Relaxed point defects in SnS (P213)

Each is one defect in a periodic cell, named by the atoms that it adds and removes. Nearby atoms may have rearranged, and its site needn't be the most stable one. Unless it was free, the lattice is the bulk crystal's, which may come from another functional.

One interstitial H atom (HS24Sn24, charge +1), loosely relaxed in r2SCAN+rVV10:
49
Lattice="-5.9671 -5.9671 5.9671 -5.9671 5.9671 5.9671 -5.9671 0 -11.9341" pbc="T T T"
S -5.547 -0.451 -9.519
S -8.542 -2.503 -8.326
S -9.46 0.494 -6.563
Sn -6.02 -0.081 -6.036
Sn -8.952 2.979 -5.941
Sn -8.976 -3.057 -5.835
S -12.412 -3.434 -5.425
S -6.459 2.41 -5.427
S -12.43 2.556 -5.395
S -11.47 -0.43 -3.592
S -5.471 -0.567 -3.543
Sn -2.974 0.01 -3.054
Sn -9.017 0.161 -3.147
Sn -11.868 -2.932 -2.948
Sn -5.974 2.946 -2.932
Sn -11.973 3.026 -2.888
S -14.383 -2.508 -2.458
S -8.513 3.448 -2.491
S -8.267 -2.331 -2.186
H -7.467 -1.502 -1.411
S -9.453 -5.563 -0.586
S -15.414 0.457 -0.575
S -9.444 0.481 -0.615
S -3.458 0.523 -0.579
Sn -11.959 -0.068 -0.114
Sn -5.933 0.066 -0.03
Sn -8.998 2.966 0.038
Sn -9.035 -3.196 0.312
S -6.485 2.513 0.541
S -6.482 -3.521 0.58
S -12.422 2.414 0.557
S -11.47 -0.556 2.379
S -5.523 -0.507 2.431
Sn -14.96 -0.019 2.871
Sn -8.958 -0.005 2.89
Sn -2.993 -0.025 2.888
Sn -11.701 2.876 2.96
Sn -5.951 2.967 3.042
Sn -5.96 -2.996 3.075
S -8.479 -2.467 3.564
S -8.461 3.508 3.554
S -9.444 0.52 5.376
Sn -6.026 0.073 5.844
Sn -6.022 -5.941 5.87
Sn -11.941 -0.03 5.887
Sn -8.975 2.999 6.05
Sn -8.971 -2.952 6.061
S -11.447 -0.524 8.383
Sn -8.936 -0.012 8.855

One interstitial H atom (HS24Sn24, charge -1), relaxed in r2SCAN+rVV10:
49
Lattice="-5.9671 -5.9671 5.9671 -5.9671 5.9671 5.9671 -5.9671 0 -11.9341" pbc="T T T"
S -5.513 -0.445 -9.533
S -8.514 -2.393 -8.17
S -9.544 0.635 -6.647
Sn -6.159 -0.238 -5.987
Sn -8.971 3.085 -5.991
Sn -8.879 -2.809 -5.56
S -12.385 -3.465 -5.484
S -6.549 2.324 -5.425
S -12.458 2.519 -5.292
H -7.949 -1.097 -5.016
S -11.236 -0.479 -3.602
S -5.394 -0.593 -3.543
Sn -8.699 0.022 -3.124
Sn -2.913 -0.038 -3.058
Sn -11.778 -2.975 -3.007
Sn -14.851 0.004 -3.032
Sn -6.084 2.859 -2.947
Sn -11.98 3.075 -2.788
S -14.297 -2.498 -2.502
S -8.336 -2.429 -2.352
S -8.543 3.521 -2.385
S -9.464 -5.45 -0.557
S -15.338 0.454 -0.59
S -3.467 0.477 -0.583
S -9.42 0.523 -0.539
Sn -11.903 -0.053 -0.09
Sn -6 0.031 -0.1
Sn -9.004 -3.012 0.074
Sn -8.979 2.973 0.119
S -6.486 -3.494 0.568
S -6.442 2.501 0.601
S -12.384 2.398 0.661
S -11.496 -0.628 2.417
S -5.544 -0.5 2.402
Sn -8.995 -0.054 2.889
Sn -3.02 -0.007 2.873
Sn -5.942 -2.994 3.041
Sn -14.926 0.048 2.954
Sn -11.826 2.924 3.121
Sn -5.899 3.012 3.08
S -8.486 -2.529 3.53
S -8.411 3.467 3.623
S -9.47 0.483 5.387
Sn -11.991 -0.013 5.883
Sn -6.012 0.059 5.935
Sn -8.943 -3.011 6.041
Sn -8.982 2.953 6.096
S -11.393 -0.501 8.349
Sn -11.862 -0.006 11.8

One interstitial H atom (HS24Sn24, atomic moments summing to 0.5 μB), loosely relaxed in r2SCAN+rVV10:
49
Lattice="-5.9671 -5.9671 5.9671 -5.9671 5.9671 5.9671 -5.9671 0 -11.9341" pbc="T T T"
S -5.421 -0.431 -9.514
S -8.391 -2.468 -8.425
S -9.504 0.514 -6.606
Sn -6.052 -0.079 -6.088
Sn -8.849 -2.984 -5.948
Sn -9.012 2.969 -5.886
S -6.532 2.396 -5.402
S -12.313 -3.396 -5.34
S -5.539 -0.554 -3.583
S -11.576 -0.357 -3.602
Sn -3.032 -0.007 -3.166
Sn -9.042 0.134 -3.184
Sn -11.845 3.029 -2.977
Sn -5.869 2.866 -2.936
Sn -11.94 -2.839 -2.82
S -8.596 -2.443 -2.663
S -14.506 -2.469 -2.409
S -8.38 3.472 -2.419
H -8.662 -2.419 -1.296
S -3.392 0.544 -0.665
S -9.529 -5.539 -0.603
S -9.333 0.429 -0.628
S -15.351 0.507 -0.564
Sn -11.823 -0.131 -0.062
Sn -5.909 -0.01 -0.134
Sn -8.932 2.941 0.038
S -12.319 2.372 0.542
S -6.408 2.467 0.54
S -6.604 -3.513 0.648
Sn -9.219 -3.393 0.875
S -11.326 -0.6 2.42
S -5.405 -0.511 2.353
Sn -14.831 -0.024 2.909
Sn -2.925 0.021 2.869
Sn -5.821 -2.976 3.045
Sn -8.874 0.063 2.99
Sn -11.957 2.944 3.044
Sn -6.041 2.941 3.066
S -8.588 3.404 3.53
S -8.286 -2.377 3.665
S -9.532 0.487 5.446
Sn -6.068 0.112 5.815
Sn -5.958 -5.884 5.915
Sn -12.05 -0.012 5.936
Sn -9.047 2.989 6.032
Sn -8.877 -2.974 6.098
S -6.506 2.603 6.486
S -11.566 -0.524 8.443
Sn -9.032 0.002 8.854
